Relaxed crystal structures

NbFe2B4 (Immm), relaxed in r2SCAN:
{"group": "Immm", "cell": {"a": 2.998, "b": 3.187, "c": 12.718}, "sites": [["Nb", "2a", 0, 0, 0], ["Fe", "4j", 0.5, 0, 0.1855], ["B", "4i", 0, 0, 0.4265], ["B", "4j", 0.5, 0, 0.3514]]}

NbFe2Ir5 (I4/mmm), relaxed in r2SCAN:
{"group": "I4/mmm", "cell": {"a": 3.924, "c": 14.62}, "sites": [["Nb", "2a", 0, 0, 0], ["Ir", "2b", 0, 0, 0.5], ["Ir", "8g", 0, 0.5, 0.1316], ["Fe", "4e", 0, 0, 0.2516]]}

NbFeIr2 (P4/mmm), relaxed in r2SCAN:
{"group": "P4/mmm", "cell": {"a": 2.844, "c": 7.217}, "sites": [["Nb", "1a", 0, 0, 0], ["Fe", "1b", 0, 0, 0.5], ["Ir", "2h", 0.5, 0.5, 0.272]]}

FeNbN2 (P63/mmc), relaxed in r2SCAN:
{"group": "P6_3/mmc", "cell": {"a": 3.001, "c": 10.285}, "sites": [["Fe", "2a", 0, 0, 0], ["Nb", "2d", "1/3", "2/3", 0.75], ["N", "4f", "1/3", "2/3", 0.1206]]}

FeNb3N3 (Pmma), relaxed in r2SCAN:
{"group": "Pmma", "cell": {"a": 6.101, "b": 4.343, "c": 6.114}, "sites": [["Fe", "2e", 0.25, 0, 0.232], ["Nb", "2b", 0, 0.5, 0], ["Nb", "2d", 0, 0.5, 0.5], ["Nb", "2e", 0.25, 0, 0.7473], ["N", "2a", 0, 0, 0], ["N", "2c", 0, 0, 0.5], ["N", "2f", 0.25, 0.5, 0.2523]]}

NbFePt2 (P4/mmm), relaxed in r2SCAN:
{"group": "P4/mmm", "cell": {"a": 2.785, "c": 7.768}, "sites": [["Nb", "1a", 0, 0, 0], ["Fe", "1b", 0, 0, 0.5], ["Pt", "2h", 0.5, 0.5, 0.2607]]}

NbFeRu2 (P4/mmm), relaxed in r2SCAN:
{"group": "P4/mmm", "cell": {"a": 3.116, "c": 6.011}, "sites": [["Nb", "1a", 0, 0, 0], ["Fe", "1b", 0, 0, 0.5], ["Ru", "2h", 0.5, 0.5, 0.2571]]}

Nb2Tc3Fe (P4/mmm), relaxed in r2SCAN:
{"group": "P4/mmm", "cell": {"a": 3.151, "c": 9.167}, "sites": [["Fe", "1a", 0, 0, 0], ["Tc", "2h", 0.5, 0.5, 0.1565], ["Nb", "2g", 0, 0, 0.3251], ["Tc", "1d", 0.5, 0.5, 0.5]]}

NbFeRh2 (P4/mmm), relaxed in r2SCAN:
{"group": "P4/mmm", "cell": {"a": 2.897, "c": 6.927}, "sites": [["Nb", "1a", 0, 0, 0], ["Fe", "1b", 0, 0, 0.5], ["Rh", "2h", 0.5, 0.5, 0.2767]]}
